Relaxed structures: P63mc InN(11-20) on I-42d CuGaSe2(101)

2 cells of InN(11-20) on 2 of CuGaSe2(101), with [0001] along [010]; the film is strained by +0.9% and −2.2% in the plane and +0.6% along its normal. The learned potential PET-MAD placed the film on the substrate, for up to three pairs of terminations. DFT then relaxed up to 6 Å on each side of the interface, with the rest of the substrate held and the rest of the film rigid, and the same atoms of each slab alone.

The interface (20 Cu, 20 Ga, 52 In, 52 N and 40 Se atoms), relaxed in r2SCAN+rVV10:
184
Lattice="5.5943 0 0 0 12.3769 0 0 0 60.48" pbc="T T F"
Se 4.212 5.305 6.829
Se 1.415 11.493 6.829
Se 1.314 2.914 7.84
Se 4.111 9.103 7.84
Ga 2.404 0.838 8.018
Ga 5.201 7.027 8.018
Ga 2.785 4.657 8.614
Ga 5.582 10.845 8.614
Se 4.281 0.423 9.393
Se 1.484 6.612 9.393
Cu 0.112 2.336 9.834
Cu 2.91 8.524 9.834
Se 4.198 4.105 10.531
Se 1.401 10.294 10.531
Cu 5.562 5.978 11.146
Cu 2.765 12.167 11.146
Se 1.393 1.666 11.765
Se 4.191 7.855 11.765
Ga 2.797 3.527 12.406
Ga 0 9.715 12.406
Se 1.377 5.39 13.03
Se 4.174 11.579 13.03
Ga 0 1.065 13.653
Ga 2.797 7.253 13.653
Se 4.196 2.938 14.296
Se 1.399 9.126 14.296
Cu 0 4.791 14.901
Cu 2.797 10.98 14.901
Se 1.42 0.466 15.525
Se 4.217 6.654 15.525
Cu 2.797 2.329 16.148
Cu 0 8.518 16.148
Se 1.399 4.183 16.753
Se 4.196 10.371 16.753
Ga 2.797 6.055 17.396
Ga 0 12.244 17.396
Se 4.174 1.73 18.02
Se 1.377 7.919 18.02
Ga 0 3.593 18.644
Ga 2.797 9.782 18.644
Se 4.196 5.466 19.287
Se 1.399 11.655 19.287
Cu 2.797 1.131 19.891
Cu 0 7.32 19.891
Se 1.42 2.994 20.515
Se 4.217 9.183 20.515
Cu 2.797 4.858 21.139
Cu 0 11.046 21.139
Se 4.196 0.523 21.743
Se 1.399 6.711 21.743
Ga 0 2.396 22.386
Ga 2.797 8.584 22.386
Se 4.174 4.259 23.01
Se 1.377 10.447 23.01
Ga 0 6.122 23.634
Ga 2.797 12.31 23.634
Se 1.399 1.806 24.277
Se 4.196 7.995 24.277
Cu 2.797 3.66 24.881
Cu 0 9.848 24.881
Se 1.42 5.523 25.505
Se 4.217 11.711 25.505
Cu 0.132 1.092 26.229
Cu 2.818 7.363 26.153
Se 4.256 2.963 26.602
Se 1.436 9.241 26.684
Ga 5.561 4.87 27.315
Ga 2.797 11.117 27.402
Se 4.148 6.701 28.056
Se 1.37 0.548 28.245
Ga 2.815 2.545 28.474
Ga 0.076 8.498 28.536
Se 1.534 4.451 29.027
Se 4.331 10.495 29.22
Se 1.585 7.756 30.241
Cu 5.518 0.16 30.329
Se 4.121 2.112 30.421
Cu 3.838 6.609 30.475
Cu 2.64 9.782 30.699
Cu 0.566 3.277 30.91
N 4.54 6.077 32.16
In 3.877 4.044 32.282
N 1.741 4.059 32.268
In 1.088 6.088 32.25
N 5.035 12.248 32.302
In 1.544 12.321 32.396
N 2.204 10.34 32.486
In 4.332 10.32 32.539
In 4.22 0.992 33.999
N 4.698 3.063 34.049
N 1.892 7.08 34.011
In 4.043 7.069 33.996
N 2.06 1.051 34.111
In 1.261 3.065 34.074
In 1.393 9.15 34.065
N 4.836 9.077 34.141
In 1.279 6.103 35.833
N 4.716 6.094 35.811
N 1.988 10.222 35.845
In 1.357 12.282 35.822
N 4.787 12.29 35.802
In 4.079 4.039 35.855
N 1.928 4.058 35.861
In 4.142 10.229 35.855
N 1.96 0.934 37.608
In 4.117 0.932 37.609
In 1.319 2.993 37.608
N 4.758 2.991 37.609
N 1.96 7.122 37.608
In 4.117 7.12 37.609
In 1.319 9.181 37.608
N 4.758 9.179 37.609
N 1.96 4.028 39.388
In 4.117 4.026 39.389
In 1.319 6.087 39.388
N 4.758 6.085 39.389
N 1.96 10.217 39.388
In 4.117 10.215 39.389
In 1.319 12.275 39.388
N 4.758 12.273 39.389
N 1.96 0.934 41.168
In 4.117 0.932 41.169
In 1.319 2.993 41.168
N 4.758 2.991 41.169
N 1.96 7.122 41.168
In 4.117 7.12 41.169
In 1.319 9.181 41.168
N 4.758 9.179 41.169
N 1.96 4.028 42.948
In 4.117 4.026 42.949
In 1.319 6.087 42.948
N 4.758 6.085 42.949
N 1.96 10.217 42.948
In 4.117 10.215 42.949
In 1.319 12.275 42.948
N 4.758 12.273 42.949
N 1.96 0.934 44.728
In 4.117 0.932 44.73
In 1.319 2.993 44.728
N 4.758 2.991 44.73
N 1.96 7.122 44.728
In 4.117 7.12 44.73
In 1.319 9.181 44.728
N 4.758 9.179 44.73
N 1.96 4.028 46.509
In 4.117 4.026 46.51
In 1.319 6.087 46.509
N 4.758 6.085 46.51
N 1.96 10.217 46.509
In 4.117 10.215 46.51
In 1.319 12.275 46.509
N 4.758 12.273 46.51
N 1.96 0.934 48.289
In 4.117 0.932 48.29
In 1.319 2.993 48.289
N 4.758 2.991 48.29
N 1.96 7.122 48.289
In 4.117 7.12 48.29
In 1.319 9.181 48.289
N 4.758 9.179 48.29
In 4.109 4.035 50.041
In 1.312 6.077 50.039
In 4.109 10.223 50.041
In 1.312 12.265 50.039
N 1.95 4.017 50.078
N 4.747 6.094 50.078
N 1.95 10.206 50.078
N 4.747 12.283 50.078
N 1.963 0.926 51.838
N 4.761 2.996 51.839
N 1.963 7.115 51.838
N 4.761 9.184 51.839
In 4.116 0.952 51.884
In 1.319 2.97 51.886
In 4.116 7.141 51.884
In 1.319 9.158 51.886
In 3.991 4.219 53.405
In 1.194 5.889 53.403
In 3.991 10.408 53.405
In 1.194 12.078 53.403
N 1.962 3.974 53.659
N 4.762 6.134 53.654
N 1.962 10.162 53.659
N 4.762 12.322 53.654

The strained slab of P63mc InN(11-20) alone (52 In and 52 N atoms), relaxed in r2SCAN+rVV10:
104
Lattice="5.5943 0 0 0 12.3769 0 0 0 34.56" pbc="T T F"
N 1.947 3.985 6.572
N 4.744 6.13 6.574
N 1.947 10.173 6.572
N 4.745 12.319 6.574
In 3.988 4.203 6.8
In 1.191 5.911 6.801
In 3.988 10.392 6.8
In 1.191 12.1 6.801
In 4.111 0.949 8.345
In 1.314 2.979 8.344
In 4.111 7.137 8.345
In 1.314 9.167 8.344
N 1.959 0.935 8.388
N 4.756 2.993 8.388
N 1.959 7.123 8.388
N 4.756 9.181 8.389
N 1.948 4.02 10.158
In 4.107 4.036 10.179
In 1.31 6.081 10.179
N 4.745 6.097 10.16
N 1.948 10.209 10.158
In 4.107 10.224 10.179
In 1.31 12.269 10.179
N 4.745 12.285 10.16
N 1.957 0.937 11.939
In 4.114 0.934 11.94
In 1.316 2.995 11.939
N 4.755 2.993 11.94
N 1.957 7.125 11.939
In 4.114 7.123 11.94
In 1.316 9.184 11.939
N 4.755 9.182 11.94
N 1.957 4.031 13.719
In 4.114 4.029 13.721
In 1.316 6.089 13.719
N 4.755 6.087 13.721
N 1.957 10.219 13.719
In 4.114 10.217 13.721
In 1.316 12.278 13.719
N 4.755 12.276 13.721
N 1.957 0.937 15.5
In 4.114 0.934 15.501
In 1.316 2.995 15.5
N 4.755 2.993 15.501
N 1.957 7.125 15.5
In 4.114 7.123 15.501
In 1.316 9.184 15.5
N 4.755 9.182 15.501
N 1.957 4.031 17.28
In 4.114 4.029 17.281
In 1.316 6.089 17.28
N 4.755 6.087 17.281
N 1.957 10.219 17.28
In 4.114 10.217 17.281
In 1.316 12.278 17.28
N 4.755 12.276 17.281
N 1.957 0.937 19.06
In 4.114 0.934 19.061
In 1.316 2.995 19.06
N 4.755 2.993 19.061
N 1.957 7.125 19.06
In 4.114 7.123 19.061
In 1.316 9.184 19.06
N 4.755 9.182 19.061
N 1.957 4.031 20.84
In 4.114 4.029 20.841
In 1.316 6.089 20.84
N 4.755 6.087 20.841
N 1.957 10.219 20.84
In 4.114 10.217 20.841
In 1.316 12.278 20.84
N 4.755 12.276 20.841
N 1.957 0.937 22.62
In 4.114 0.934 22.622
In 1.316 2.995 22.62
N 4.755 2.993 22.622
N 1.957 7.125 22.62
In 4.114 7.123 22.622
In 1.316 9.184 22.62
N 4.755 9.182 22.622
N 1.947 4.02 24.41
In 4.106 4.037 24.372
In 1.309 6.079 24.371
N 4.745 6.097 24.409
N 1.947 10.208 24.41
In 4.106 10.226 24.372
In 1.309 12.267 24.371
N 4.745 12.285 24.409
N 1.96 0.929 26.17
In 4.113 0.955 26.216
In 1.316 2.972 26.218
N 4.758 2.998 26.17
N 1.96 7.117 26.17
In 4.113 7.143 26.216
In 1.316 9.161 26.218
N 4.758 9.187 26.17
In 3.988 4.222 27.737
In 1.191 5.892 27.735
In 3.988 10.41 27.737
In 1.191 12.08 27.735
N 1.959 3.976 27.991
N 4.759 6.136 27.986
N 1.959 10.165 27.991
N 4.759 12.325 27.986

The interface (20 Cu, 20 Ga, 52 In, 52 N and 40 Se atoms), relaxed in r2SCAN+rVV10:
184
Lattice="5.5943 0 0 0 12.3769 0 0 0 60.48" pbc="T T F"
Se 3.815 1.667 6.793
Se 1.018 7.855 6.793
Cu 5.514 0.382 7.483
Cu 2.717 6.571 7.483
Cu 5.272 2.949 8.079
Cu 2.475 9.137 8.079
Se 4.3 5.226 8.376
Se 1.503 11.415 8.376
Ga 2.882 1.01 8.884
Ga 0.085 7.199 8.884
Se 1.42 2.841 9.629
Se 4.217 9.029 9.629
Ga 2.802 4.752 10.226
Ga 0.004 10.941 10.226
Se 4.192 0.419 10.864
Se 1.395 6.607 10.864
Cu 5.589 2.265 11.468
Cu 2.792 8.454 11.468
Se 4.217 4.126 12.091
Se 1.42 10.314 12.091
Cu 0 5.989 12.715
Cu 2.797 12.177 12.715
Se 1.399 1.654 13.32
Se 4.196 7.842 13.32
Ga 2.797 3.527 13.963
Ga 0 9.715 13.963
Se 1.377 5.39 14.587
Se 4.174 11.579 14.587
Ga 0 1.065 15.21
Ga 2.797 7.253 15.21
Se 4.196 2.938 15.853
Se 1.399 9.126 15.853
Cu 0 4.791 16.458
Cu 2.797 10.98 16.458
Se 1.42 0.466 17.082
Se 4.217 6.654 17.082
Cu 2.797 2.329 17.706
Cu 0 8.518 17.706
Se 1.399 4.183 18.31
Se 4.196 10.371 18.31
Ga 2.797 6.055 18.953
Ga 0 12.244 18.953
Se 4.174 1.73 19.577
Se 1.377 7.919 19.577
Ga 0 3.593 20.201
Ga 2.797 9.782 20.201
Se 4.196 5.466 20.844
Se 1.399 11.655 20.844
Cu 2.797 1.131 21.448
Cu 0 7.32 21.448
Se 1.42 2.994 22.072
Se 4.217 9.183 22.072
Cu 2.797 4.858 22.696
Cu 0 11.046 22.696
Se 4.196 0.523 23.3
Se 1.399 6.711 23.3
Ga 0 2.396 23.943
Ga 2.797 8.584 23.943
Se 4.174 4.259 24.567
Se 1.377 10.447 24.567
Ga 0 6.122 25.191
Ga 2.797 12.31 25.191
Se 4.233 8.032 25.791
Se 1.313 1.729 25.901
Cu 2.562 3.665 26.125
Cu 5.578 9.909 26.464
Se 1.493 5.554 26.982
Se 4.166 11.743 27.098
Cu 2.809 7.465 27.602
Cu 5.517 1.21 27.797
Se 1.388 9.237 28.285
Ga 5.591 5.072 28.804
Se 4.346 2.988 28.941
Ga 2.751 11.095 28.96
Se 4.252 6.898 29.394
Se 1.192 0.406 29.712
Ga 0.157 8.603 30.278
Ga 0.489 2.753 30.629
Se 1.663 4.846 30.584
Se 4.085 10.242 30.786
N 0.794 8.255 32.065
In 0.001 0.045 32.264
In 2.924 8.271 32.3
N 3.515 0.217 32.384
N 0.646 2.139 32.395
In 0.103 6.183 32.365
N 3.646 6.347 32.517
In 2.792 2.092 32.601
In 0.083 9.318 33.946
N 0.726 11.376 33.994
In 2.89 11.423 34.036
N 3.523 9.376 34.067
In 0.049 3.223 34.17
N 3.501 3.262 34.19
N 0.753 5.234 34.173
In 2.894 5.317 34.156
In 0.073 0.021 35.824
N 0.72 8.369 35.796
N 3.51 0.054 35.866
N 0.711 2.09 35.871
In 2.869 2.102 35.916
In 0.075 6.311 35.899
In 2.886 8.358 35.851
N 3.528 6.318 35.953
In 0.079 3.165 37.646
N 3.517 3.167 37.645
N 0.72 5.224 37.646
In 2.876 5.226 37.645
In 0.079 9.354 37.646
N 3.517 9.356 37.645
N 0.72 11.413 37.646
In 2.876 11.415 37.645
In 0.079 0.071 39.426
N 3.517 0.073 39.425
N 0.72 2.13 39.426
In 2.876 2.132 39.425
In 0.079 6.26 39.426
N 3.517 6.262 39.425
N 0.72 8.318 39.426
In 2.876 8.32 39.425
In 0.079 3.165 41.207
N 3.517 3.167 41.206
N 0.72 5.224 41.207
In 2.876 5.226 41.206
In 0.079 9.354 41.207
N 3.517 9.356 41.206
N 0.72 11.413 41.207
In 2.876 11.415 41.206
In 0.079 0.071 42.987
N 3.517 0.073 42.986
N 0.72 2.13 42.987
In 2.876 2.132 42.986
In 0.079 6.26 42.987
N 3.517 6.262 42.986
N 0.72 8.318 42.987
In 2.876 8.32 42.986
In 0.079 3.165 44.767
N 3.517 3.167 44.766
N 0.72 5.224 44.767
In 2.876 5.226 44.766
In 0.079 9.354 44.767
N 3.517 9.356 44.766
N 0.72 11.413 44.767
In 2.876 11.415 44.766
In 0.079 0.071 46.547
N 3.517 0.073 46.546
N 0.72 2.13 46.547
In 2.876 2.132 46.546
In 0.079 6.26 46.547
N 3.517 6.262 46.546
N 0.72 8.318 46.547
In 2.876 8.32 46.546
In 0.079 3.165 48.328
N 3.517 3.167 48.326
N 0.72 5.224 48.328
In 2.876 5.226 48.326
In 0.079 9.354 48.328
N 3.517 9.356 48.326
N 0.72 11.413 48.328
In 2.876 11.415 48.326
In 0.072 0.08 50.078
N 3.507 0.062 50.115
N 0.71 2.139 50.115
In 2.869 2.122 50.077
In 0.072 6.268 50.078
N 3.507 6.251 50.115
N 0.71 8.328 50.115
In 2.869 8.31 50.077
In 0.079 3.186 51.922
N 3.52 3.16 51.876
N 0.723 5.229 51.876
In 2.876 5.203 51.924
N 3.52 9.348 51.876
In 0.079 9.374 51.922
N 0.723 11.418 51.876
In 2.876 11.392 51.924
In 5.548 0.264 53.443
In 2.751 1.934 53.441
In 5.548 6.453 53.443
In 2.751 8.123 53.441
N 3.519 0.019 53.697
N 0.725 2.179 53.692
N 3.519 6.207 53.697
N 0.725 8.367 53.692
